Relaxed surfaces of Ti3InC2 (P63/mmc)

Miller indices refer to the conventional cell with roughly a = 3.1 Å, c = 19.0 Å. A slab's termination, or an adsorbate's site, needn't be the most stable one. Unless it was free, the lattice is the bulk crystal's, which may come from another functional.

A (0001) slab with H added as an adsorbate (C12HIn6Ti18), relaxed in r2SCAN with the first 27 atoms held:
37
Lattice="0 5.4003 0 -4.6768 2.7001 0 0 0 31.3379" pbc="T T F"
In 0 0 6.083
In -1.559 2.7 6.083
In -3.118 5.4 6.083
Ti -1.559 0.9 8.537
Ti -3.118 3.6 8.537
Ti 0 3.6 8.537
C -3.118 1.8 9.577
C 0 1.8 9.577
C -1.559 4.5 9.577
Ti 0 0 10.87
Ti -1.559 2.7 10.87
Ti -3.118 5.4 10.87
C -1.559 0.9 12.162
C -3.118 3.6 12.162
C 0 3.6 12.162
Ti -3.118 1.8 13.199
Ti 0 1.8 13.199
Ti -1.559 4.5 13.199
In 0 0 15.639
In -1.559 2.7 15.639
In -3.118 5.4 15.639
Ti -3.118 1.8 18.08
Ti 0 1.8 18.08
Ti -1.559 4.5 18.08
C -1.559 0.9 19.117
C -3.118 3.6 19.117
C 0 3.6 19.117
Ti 0 0 20.386
Ti -1.559 2.7 20.411
Ti -3.118 5.4 20.411
C -3.115 1.798 21.715
C 0 1.803 21.715
C -1.562 4.499 21.715
Ti -1.512 0.873 22.722
Ti -3.164 3.573 22.722
Ti 0 3.654 22.722
H 0 0 23.747

A (0001) slab with H added as an adsorbate (C12HIn6Ti18), relaxed in r2SCAN with the first 27 atoms held:
37
Lattice="0 5.4003 0 -4.6768 2.7001 0 0 0 31.3379" pbc="T T F"
In 0 0 6.083
In -1.559 2.7 6.083
In -3.118 5.4 6.083
Ti -1.559 0.9 8.537
Ti -3.118 3.6 8.537
Ti 0 3.6 8.537
C -3.118 1.8 9.577
C 0 1.8 9.577
C -1.559 4.5 9.577
Ti 0 0 10.87
Ti -1.559 2.7 10.87
Ti -3.118 5.4 10.87
C -1.559 0.9 12.162
C -3.118 3.6 12.162
C 0 3.6 12.162
Ti -3.118 1.8 13.199
Ti 0 1.8 13.199
Ti -1.559 4.5 13.199
In 0 0 15.639
In -1.559 2.7 15.639
In -3.118 5.4 15.639
Ti -3.118 1.8 18.08
Ti 0 1.8 18.08
Ti -1.559 4.5 18.08
C -1.559 0.9 19.117
C -3.118 3.6 19.117
C 0 3.6 19.117
Ti -4.666 2.706 20.4
Ti -1.559 2.687 20.4
Ti -3.129 5.407 20.4
C -1.559 4.5 21.583
C -3.118 1.8 21.778
C 0 1.8 21.778
Ti -3.042 3.644 22.728
Ti -0.076 3.644 22.728
Ti -1.559 6.212 22.728
H -1.559 4.5 23.92

A (0001) slab with OH added as an adsorbate (C12HIn6OTi18), relaxed in r2SCAN with the first 27 atoms held:
38
Lattice="0 5.4003 0 -4.6768 2.7001 0 0 0 31.3379" pbc="T T F"
In 0 0 6.083
In -1.559 2.7 6.083
In -3.118 5.4 6.083
Ti -1.559 0.9 8.537
Ti -3.118 3.6 8.537
Ti 0 3.6 8.537
C -3.118 1.8 9.577
C 0 1.8 9.577
C -1.559 4.5 9.577
Ti 0 0 10.87
Ti -1.559 2.7 10.87
Ti -3.118 5.4 10.87
C -1.559 0.9 12.162
C -3.118 3.6 12.162
C 0 3.6 12.162
Ti -3.118 1.8 13.199
Ti 0 1.8 13.199
Ti -1.559 4.5 13.199
In 0 0 15.639
In -1.559 2.7 15.639
In -3.118 5.4 15.639
Ti -3.118 1.8 18.08
Ti 0 1.8 18.08
Ti -1.559 4.5 18.08
C -1.559 0.9 19.117
C -3.118 3.6 19.117
C 0 3.6 19.117
Ti 0 0 20.413
Ti -1.559 2.7 20.386
Ti -3.118 5.4 20.413
C -3.115 1.802 21.71
C -0.003 1.802 21.71
C -1.559 4.497 21.71
Ti -1.559 0.972 22.742
Ti -3.056 3.565 22.742
Ti -0.062 3.564 22.742
O -1.559 2.7 24.014
H -1.559 2.7 24.972

A (0001) slab with OH added as an adsorbate (C12HIn6OTi18), relaxed in r2SCAN with the first 27 atoms held:
38
Lattice="0 5.4003 0 -4.6768 2.7001 0 0 0 31.3379" pbc="T T F"
In 0 0 6.083
In -1.559 2.7 6.083
In -3.118 5.4 6.083
Ti -1.559 0.9 8.537
Ti -3.118 3.6 8.537
Ti 0 3.6 8.537
C -3.118 1.8 9.577
C 0 1.8 9.577
C -1.559 4.5 9.577
Ti 0 0 10.87
Ti -1.559 2.7 10.87
Ti -3.118 5.4 10.87
C -1.559 0.9 12.162
C -3.118 3.6 12.162
C 0 3.6 12.162
Ti -3.118 1.8 13.199
Ti 0 1.8 13.199
Ti -1.559 4.5 13.199
In 0 0 15.639
In -1.559 2.7 15.639
In -3.118 5.4 15.639
Ti -3.118 1.8 18.08
Ti 0 1.8 18.08
Ti -1.559 4.5 18.08
C -1.559 0.9 19.117
C -3.118 3.6 19.117
C 0 3.6 19.117
Ti -0.018 0.01 20.406
Ti -1.541 2.71 20.406
Ti -3.118 5.38 20.406
C -3.118 1.8 21.57
C -4.675 4.501 21.785
C -1.56 4.501 21.785
Ti -1.638 0.947 22.722
Ti -3.117 3.505 22.722
Ti -4.598 6.347 22.722
O -3.119 7.187 24.07
H -3.119 7.185 25.031
